Relaxed structures: amorphous Mg50Si50 oxynitride with 15% N

A learned potential made each cell by melting and quenching, and DFT then relaxed it at 0 K.

A cell of the glass, with its volume free (Mg20N8O48Si20), relaxed in r2SCAN+rVV10:
96
Lattice="10.32 0 0 0 10.32 0 0 0 10.32" pbc="T T T"
Mg 0.49 5.622 0.088
O 7.422 8.478 0.293
O 6.679 1.014 0.506
O 9.841 9.17 0.587
O 7.569 3.62 0.662
O 2.613 9.63 0.654
O 4.172 3.971 0.84
Mg 8.048 6.559 0.947
O 3.559 6.742 1.123
Mg 5.709 2.732 1.215
Si 9.05 3.201 1.178
Mg 8.121 10.153 1.171
Si 5.101 7.469 1.33
N 6.162 6.164 1.476
O 9.224 1.539 1.635
Mg 2.631 2.721 1.596
Si 3.409 5.167 1.604
N 1.825 4.69 1.779
N 9.825 6.301 1.892
O 4.191 1.732 2.291
Mg 10.143 8.248 2.262
O 4.968 8.55 2.462
Mg 3.277 9.441 2.454
O 1.462 1.559 2.648
N 9.797 3.628 2.747
Si 0.439 5.154 2.719
Si 10.277 1.971 2.898
Si 5.903 5.333 2.909
O 6.247 3.659 3.034
O 4.233 5.241 3.122
O 1.549 8.47 3.135
O 8.409 9.295 3.232
O 7.676 1.623 3.819
Si 3.849 1.551 3.86
O 3.24 0.087 4.142
O 6.644 6.046 4.123
O 9.97 0.862 4.169
N 1.093 5.785 4.228
Si 8.437 0.254 4.27
Si 6.485 2.61 4.285
Si 1.633 7.393 4.392
O 3.09 2.841 4.53
Mg 1.344 10.137 4.538
O 5.355 1.465 4.574
Mg 3.015 4.862 4.666
O 3.259 7.183 4.741
Mg 7.422 7.832 4.671
O 5.695 8.749 5.177
O 0.936 8.345 5.517
Si 4.423 7.906 5.633
O 6.504 3.406 5.668
O 10.318 3.417 5.725
O 7.925 10.079 5.712
Mg 10.141 5.462 5.825
Mg 6.91 5.279 5.874
O 8.429 6.587 5.99
Mg 1.863 2.652 6.104
Mg 5.884 0.086 6.213
O 1.762 0.689 6.231
O 5.137 6.571 6.307
O 3.56 8.885 6.648
O 3.179 4.188 6.801
Si 3.047 0.109 6.993
O 4.283 1.139 6.951
O 1.29 6.035 7.135
Mg 5.046 3.118 7.17
Si 9.657 3.07 7.163
Mg 1.091 8.008 7.411
O 8.646 1.912 7.602
O 8.931 4.469 7.641
Mg 8.494 10.308 7.597
O 6.144 4.865 7.827
O 0.797 2.63 7.901
Si 2.554 5.309 7.881
Si 5.248 6.219 7.934
Mg 8.346 6.408 7.906
O 9.685 8.86 8.174
O 6.504 7.242 8.42
N 6.497 9.982 8.402
N 3.706 6.368 8.514
O 2.44 10.059 8.493
O 6.077 2.399 8.664
Mg 7.638 3.502 8.928
O 1.925 4.5 9.197
Si 5.934 0.969 9.383
Si 1.071 3.098 9.433
Si 6.4 8.595 9.381
O 1.167 7.542 9.481
O 9.156 6.729 9.604
Si 9.979 8.188 9.641
O 4.351 0.935 9.795
Si 2.833 0.463 9.912
Mg 3.027 7.865 9.861
O 2.007 1.902 10.121
N 10.03 3.585 10.199
O 4.977 8.286 10.153

A cell of the glass, with its volume free (Mg22N10O51Si22), relaxed in r2SCAN+rVV10:
105
Lattice="10.8497 0 0 0 10.8497 0 0 0 10.8497" pbc="T T T"
O 7.329 6.576 0.059
Si 8.965 6.579 0.09
Si 10.365 9.187 0.061
O 3.31 8.841 0.182
O 5.999 9.134 0.208
Si 6.02 3.475 0.326
O 5.77 1.868 0.634
Mg 7.618 1.354 1.04
O 9.896 1.719 1.057
Si 2.104 3.421 1.109
Mg 4.269 0.884 1.186
O 7.546 3.339 1.277
O 1.779 7.309 1.368
O 9.708 6.542 1.539
O 2.698 1.986 1.591
O 5.482 4.543 1.558
N 2.834 4.826 1.642
O 10.463 9.346 1.67
O 0.616 3.655 1.811
Mg 6.448 6.357 1.791
Si 6.334 9.511 1.839
O 7.605 10.481 1.868
Mg 0.799 5.742 2.013
N 4.784 9.948 2.321
Si 10.419 2.549 2.417
Si 4.217 5.081 2.534
O 4.624 6.671 2.526
Mg 3.279 8.085 2.507
Mg 8.985 8.314 2.453
O 6.962 8.156 2.575
Si 7.719 3.762 2.841
Mg 0.52 10.371 3.044
O 7.529 5.373 3.051
O 0.427 1.465 3.283
N 9.33 3.432 3.285
O 2.436 10.4 3.451
Mg 2.393 1.618 3.611
Si 4.096 10.483 3.765
O 4.361 1.234 3.93
O 6.962 2.815 3.936
O 0.343 5.717 3.901
O 4.272 4.452 4.036
Mg 9.256 5.548 3.986
O 2.337 7.528 4.168
O 8.979 7.584 4.369
Mg 6.891 7.751 4.556
Mg 5.228 2.863 4.707
O 10.43 9.746 4.657
Si 1.374 6.46 4.887
O 4.224 9.484 5.01
Mg 8.664 2.906 5.174
Si 9.986 8.368 5.396
O 2.542 2.094 5.643
O 8.361 4.85 5.629
Mg 2.354 8.948 5.603
O 2.142 5.325 5.738
O 6.073 6.407 5.667
Mg 4.174 5.602 5.815
O 0.445 7.491 5.845
Mg 1.262 3.59 5.889
O 6.79 9.179 5.906
Mg 10.418 0.397 6.029
N 10.407 2.411 6.142
Si 6.957 5.208 6.333
O 5.906 3.925 6.399
O 1.482 10.631 6.47
O 8.422 0.427 6.714
Si 2.557 0.933 6.789
O 9.251 8.773 6.789
Mg 4.968 9.07 6.781
O 3.332 7.742 6.872
Si 7.912 9.729 6.922
O 4.009 0.114 7.203
Si 10.236 2.877 7.711
O 0.834 3.887 7.9
O 4.285 5.54 7.908
O 7.318 5.62 7.926
O 8.792 3.502 8.068
Si 3.726 7.026 8.297
Mg 7.363 0.977 8.416
N 2.695 1.763 8.354
O 5.605 1.834 8.36
Mg 5.428 3.927 8.383
O 7.291 9.75 8.423
Si 4.254 1.027 8.599
N 4.917 8.185 8.861
Si 8.223 4.732 9.016
N 10.778 2.011 9.111
Si 1.49 2.733 9.072
Mg 0.729 5.411 9.266
N 2.511 6.662 9.517
Mg 7.046 8.152 9.601
N 9.541 5.541 9.733
O 7.026 3.982 9.836
O 4.331 0.005 9.897
O 8.273 1.341 10.021
Si 4.617 9.22 10.136
O 4.697 3.74 10.181
O 0.752 8.488 10.151
O 10.311 10.597 10.201
Si 9.838 1.271 10.308
N 1.816 3.751 10.313
Mg 3.414 5.064 10.438
O 9.058 8.253 10.536
Si 2.083 7.779 10.718

A cell of the glass, with its volume free (Mg20N8O48Si20), relaxed in r2SCAN+rVV10:
96
Lattice="10.3877 0 0 0 10.3877 0 0 0 10.3877" pbc="T T T"
O 1.513 2.856 0.034
N 0.224 5.245 0.062
O 7.227 0.369 0.173
N 3.528 7.049 0.453
O 9.602 2.658 0.653
O 5.919 6.121 0.68
Si 7.212 5.129 0.83
O 5.763 8.787 0.883
O 3.83 0.597 1.037
Si 9.19 7.553 1.093
Si 2.366 10.275 1.088
Si 4.932 7.36 1.322
Si 0.671 2.237 1.388
Si 7.037 9.717 1.401
O 8.38 6.075 1.478
O 6.873 3.741 1.635
O 8.265 8.726 1.702
Mg 2.061 6.936 1.83
N 1.192 0.789 1.905
O 0.119 7.389 2.04
Mg 10.127 5.265 2.235
O 2.457 8.991 2.299
O 0.661 3.4 2.542
O 6.826 0.155 2.758
Mg 3.916 1.559 2.753
N 4.672 7.497 3.002
Si 6.742 3.329 3.215
O 1.641 5.541 3.284
Mg 0.543 9.789 3.255
O 8.082 2.41 3.503
Si 3.703 8.816 3.501
O 5.492 2.365 3.562
O 3.104 3.19 3.659
Si 1.691 3.954 3.737
O 4.293 10.283 3.735
Si 7.867 0.812 3.821
O 9.245 0.041 3.872
N 6.58 4.706 4.147
O 9.392 5.457 4.109
Mg 5.408 6.545 4.722
Mg 0.577 6.581 4.682
O 1.652 0.195 4.823
O 2.89 8.282 4.841
Mg 4.692 3.698 4.92
Si 8.021 5.175 4.928
O 0.3 8.483 4.924
O 0.977 3.586 5.14
Mg 5.242 0.762 5.233
O 7.228 0.68 5.316
O 7.528 6.681 5.434
Si 1.679 9.138 5.584
Mg 1.151 1.762 5.727
O 4.171 5.355 5.763
Mg 9.218 9.743 5.751
O 8.321 4.173 6.196
O 1.649 6.153 6.222
Mg 7.842 2.236 6.444
O 5.225 2.463 6.362
O 5.715 8.003 6.399
O 9.677 1.292 6.481
O 4.223 10.168 6.531
Si 7.235 7.453 6.848
Mg 0.489 4.524 6.869
Si 2.976 5.498 6.863
O 8.354 8.591 7.075
O 1.444 9.275 7.16
Si 5.034 9.12 7.449
O 2.35 4.147 7.527
O 1.539 1.55 7.761
O 9.888 5.903 7.894
Si 10.287 1.549 8.007
Si 5.361 2.442 8
O 6.964 6.36 8.002
Mg 2.839 0.037 8.06
Mg 8.279 4.819 8.063
O 6.966 2.208 8.25
O 3.702 6.262 8.169
O 6.276 9.727 8.294
N 9.872 3.161 8.43
O 4.288 1.394 8.722
O 4.835 3.789 8.736
N 3.969 8.778 8.708
O 9.691 0.325 8.89
Mg 2.889 2.893 8.879
Mg 8.088 9.513 8.895
Mg 5.442 5.581 8.969
Mg 0.521 9.107 8.953
O 1.494 7.294 9.087
Si 3.149 7.433 9.243
Si 0.038 6.487 9.293
O 7.539 4.451 9.81
N 9.438 7.819 9.841
Si 0.082 3.681 9.913
Mg 5.056 10.263 9.887
Mg 7.825 2.299 10.046
O 1.92 9.873 10.004

A cell of the glass, with its volume free (Mg20N8O48Si20), relaxed in r2SCAN+rVV10:
96
Lattice="10.3754 0 0 0 10.3754 0 0 0 10.3754" pbc="T T T"
O 9.181 4.427 0.036
Si 9.044 0.652 0.22
O 7.056 2.831 0.264
O 3.345 6.519 0.255
O 9.971 9.647 0.341
Si 7.616 4.373 0.419
Si 9.726 7.948 0.457
Si 6.408 1.378 0.597
Mg 0.631 3.961 0.629
Mg 3.474 2.076 0.702
N 0.954 7.464 0.746
O 5.782 7.488 0.755
O 7.639 0.376 1.146
O 9.863 1.819 1.068
Mg 1.637 9.515 1.066
O 2.545 3.69 1.187
O 5.227 1.717 1.625
O 8.62 7.753 1.608
O 2.536 0.714 1.761
O 7.339 4.988 1.924
Mg 5.509 6.287 2.315
Mg 7.534 9.168 2.511
O 0.106 3.751 2.588
Si 3.189 4.13 2.635
O 4.755 4.523 2.601
Si 9.823 2.238 2.694
Mg 1.33 7.129 2.791
O 0.926 9.012 2.887
Mg 8.278 6.297 3.218
O 5.774 9.811 3.245
Si 2.256 1.218 3.287
O 8.355 2.331 3.323
Mg 4.864 1.149 3.434
O 3.084 2.647 3.442
Mg 6.789 3.701 3.36
N 2.206 5.297 3.41
N 0.555 1.222 3.497
O 4.234 7.4 3.537
O 10.154 6.165 3.625
O 6.758 7.503 3.553
Si 0.63 4.807 3.793
O 8.815 9.945 3.808
Si 0.048 9.964 3.831
Si 5.438 8.401 4.002
O 3.157 0.336 4.327
O 5.909 2.435 4.6
O 7.655 4.919 4.741
Mg 3.407 6.113 4.934
Mg 8.13 1.162 4.962
O 0.505 3.996 5.161
O 0.571 9.655 5.34
O 4.541 4.678 5.531
O 5.24 8.82 5.558
Si 5.196 3.273 5.845
Mg 2.652 9.564 5.833
O 2.403 7.669 5.855
N 9.823 1.693 6.241
Mg 5.362 0.389 6.343
Si 7.712 4.945 6.355
Si 10.316 3.263 6.49
Si 0.22 0.269 6.638
O 4.36 2.08 6.556
N 7.22 0.744 6.722
O 6.443 3.835 6.941
O 2.407 5.524 6.983
O 7.395 6.414 7.022
O 0.049 6.72 7.057
Si 1.624 6.975 7.084
O 1.723 0.346 7.212
N 9.02 4.159 7.172
Mg 5.741 8.135 7.272
Mg 8.883 7.753 7.44
O 9.505 9.625 7.383
O 1.291 3.229 7.549
Mg 2.818 1.89 7.708
Mg 7.936 2.438 7.717
O 4.436 9.762 7.746
Si 8.006 10.278 7.923
Si 2.212 4.466 8.207
O 7.304 8.813 8.314
Mg 5.304 4.958 8.396
O 3.646 3.852 8.586
O 2.025 7.593 8.57
Mg 9.693 5.396 8.715
O 5.068 7.016 8.704
N 8.537 1.021 9.09
Si 4.289 10.316 9.244
O 3.204 1.104 9.444
N 1.268 5.156 9.423
O 9.122 7.25 9.466
O 5.726 0.58 9.727
O 6.796 5.201 9.669
Mg 7.12 7.175 9.67
Si 1.842 6.665 9.94
Si 4.503 7.54 10.155
O 3.845 9.053 10.217

A cell of the glass, with its volume free (Mg20N8O48Si20), relaxed in r2SCAN+rVV10:
96
Lattice="10.386 0 0 0 10.386 0 0 0 10.386" pbc="T T T"
O 8.064 4.605 0.043
O 0.904 4.989 0.009
O 4.38 8.602 0.02
Mg 6.361 5.571 0.146
O 9.011 10.291 0.289
Si 2.931 7.823 0.385
Mg 3.868 2.976 0.841
Si 8.666 3.363 0.9
O 4.881 4.691 0.98
N 1.983 9.067 0.977
O 9.16 7.46 1.054
Si 6.065 1.619 1.207
O 6.476 7.287 1.209
O 6.416 0.071 1.306
O 7.57 2.291 1.546
O 3.146 6.639 1.492
Mg 5.479 8.884 1.757
Mg 0.937 4.701 1.902
Mg 8.269 0.146 2.038
Si 7.861 7.371 2.046
O 9.637 3.746 2.115
Mg 0.425 7.882 2.109
Si 3.975 5.314 2.163
O 5 2.143 2.308
O 2.79 4.113 2.329
O 2.238 1.024 2.37
Si 2.384 9.818 2.529
O 7.901 8.724 2.934
O 7.687 6.039 3.002
O 4.035 9.618 3.005
O 0.288 6.172 3.118
Mg 2.773 2.465 3.62
Mg 8.834 4.532 3.643
N 4.773 5.736 3.555
N 1.432 8.883 3.556
O 9.238 0.582 3.717
Mg 5.999 2.318 3.988
O 7.001 3.932 4.035
Si 6.365 5.459 3.981
O 6.22 0.267 4.165
Si 4.867 9.796 4.484
O 0.928 2.407 4.607
Mg 7.879 9.658 4.647
Si 10.258 1.196 4.794
Si 0.416 6.117 4.756
O 5.119 8.267 4.86
O 4.278 2.606 4.966
Mg 3.623 6.672 5.106
O 9.814 4.903 5.247
O 1.903 5.58 5.158
Si 1.2 8.807 5.193
O 6.772 6.058 5.412
N 10.358 7.576 5.614
O 0.689 10.353 5.625
N 4.168 0.177 5.88
O 9.289 1.546 6.076
Mg 0.992 3.974 6.093
Si 4.819 1.752 6.235
N 2.487 8.358 6.226
O 7.868 8.587 6.254
Mg 6.104 7.602 6.365
N 6.498 1.993 6.5
Mg 7.415 4.861 6.734
O 4.485 6.199 6.773
Si 9.066 7.682 6.881
Si 8.092 2.034 7.042
Si 3.516 9.447 7.023
Mg 1.184 0.819 7.321
O 1.679 2.713 7.404
O 8.551 3.518 7.539
O 8.481 6.307 7.559
Mg 1.247 7.511 7.62
O 4.221 2.263 7.697
O 4.825 8.694 7.743
O 0.829 5.538 7.91
Si 4.654 5.399 8.122
O 9.908 8.351 8.13
O 5.982 4.476 8.166
O 2.688 10.202 8.185
Si 2.898 2.898 8.448
O 8.125 1.148 8.455
Mg 6.053 2.575 8.509
N 3.253 4.576 8.748
Mg 9.392 4.887 8.781
O 0.355 0.633 8.972
Si 1.834 5.449 9.193
O 5.147 6.544 9.237
Si 5.426 8.171 9.177
O 6.944 8.506 9.203
O 2.311 7.083 9.401
Si 9.337 1.032 9.577
Mg 8.771 8.547 9.764
O 2.67 2.195 9.881
Mg 1.99 0.339 10.025
O 5.479 2.144 10.213
O 9.526 2.524 10.199

A cell of the glass, with its volume free (Mg22N10O51Si22), relaxed in r2SCAN+rVV10:
105
Lattice="10.7157 0 0 0 10.7157 0 0 0 10.7157" pbc="T T T"
Si 8.915 0.667 0.083
Mg 9.949 3.928 0.065
O 6.645 5.887 0.129
O 1.134 0.15 0.188
Mg 3.477 7.772 0.159
O 7.29 0.796 0.421
Si 0.225 9.479 0.363
Si 6.125 1.928 0.597
Mg 0.165 6.602 0.647
O 2.024 2.352 0.721
Si 2.319 3.99 0.682
Si 7.451 7.227 0.735
N 9.859 1.901 0.871
O 9.419 9.972 0.861
O 4.709 1.212 0.969
O 0.91 4.696 1.059
Si 0.705 1.432 1.166
Mg 5.738 4.599 1.299
O 3.264 9.575 1.269
Mg 5.398 9.808 1.314
O 8.736 4.219 1.538
O 3.597 4.386 1.647
N 8.871 6.917 1.643
O 6.445 8.141 1.646
N 0.716 8.531 1.665
O 6.461 2.783 1.93
O 3.024 7.295 2.328
Si 2.273 8.753 2.318
Mg 8.534 2.517 2.527
Si 8.461 5.495 2.484
Mg 9.503 8.615 2.58
O 1.021 0.935 2.66
O 5.963 0.131 2.871
N 6.788 5.515 2.88
Mg 4.868 1.817 2.995
Mg 3.169 5.572 3.159
O 8.629 0.704 3.33
Mg 6.258 7.609 3.601
O 7.782 9.107 3.845
Si 7.262 10.703 3.77
O 9.313 5.295 3.861
N 2.28 9.564 3.893
Si 1.87 0.613 4.008
O 3.182 1.564 4.073
O 5.296 3.396 4.207
Si 6.1 4.809 4.213
O 4.861 6.02 4.304
O 9.977 8.052 4.457
O 5.006 8.916 4.58
O 8.59 2.892 4.671
Si 3.479 9.013 5.02
Si 8.867 4.436 5.188
O 2.855 4.974 5.244
O 6.897 0.477 5.29
N 0.737 0.659 5.271
Mg 9.264 1.062 5.26
Si 8.614 8.456 5.254
Mg 0.428 9.304 5.345
O 3.037 7.514 5.534
Mg 3.513 2.949 5.556
N 7.157 4.812 5.595
Si 3.911 6.157 5.695
N 7.27 7.589 5.75
Mg 6.577 2.515 5.847
Mg 6.181 9.467 6.103
O 9.127 9.773 6.124
O 9.964 4.711 6.293
O 3.32 10.018 6.316
O 1.739 2.907 6.503
Mg 1.148 4.731 6.469
Si 6.83 6.181 6.608
Si 0.892 1.576 6.696
O 4.884 2.651 6.772
O 5.104 6.172 6.786
O 10.014 1.84 7.07
O 1.041 8.93 7.154
O 7.418 2.067 7.585
Si 2.238 9.925 7.555
O 2.009 5.903 7.788
O 9.529 7.607 7.788
O 5.625 8.984 7.845
O 1.623 0.676 7.891
Mg 9.69 9.559 8.132
N 7.349 5.988 8.19
Si 8.863 1.941 8.311
Mg 5.551 2.056 8.381
Mg 0.706 7.372 8.441
O 3.059 9.323 8.833
Si 8.696 6.786 8.883
Si 4.71 9.672 8.952
Mg 5.908 7.212 9.143
O 4.622 0.542 9.166
N 9.114 0.503 9.154
O 8.975 3.282 9.226
Si 2.734 5.786 9.24
Mg 7.35 4.39 9.452
O 4.183 6.416 9.51
O 0.101 8.789 9.67
O 2.684 4.254 9.828
O 9.73 5.89 9.789
O 7.877 7.86 9.951
O 6.023 3.027 10.103
O 1.813 6.798 10.166
O 5.097 8.849 10.289
Mg 3.145 0.579 10.704
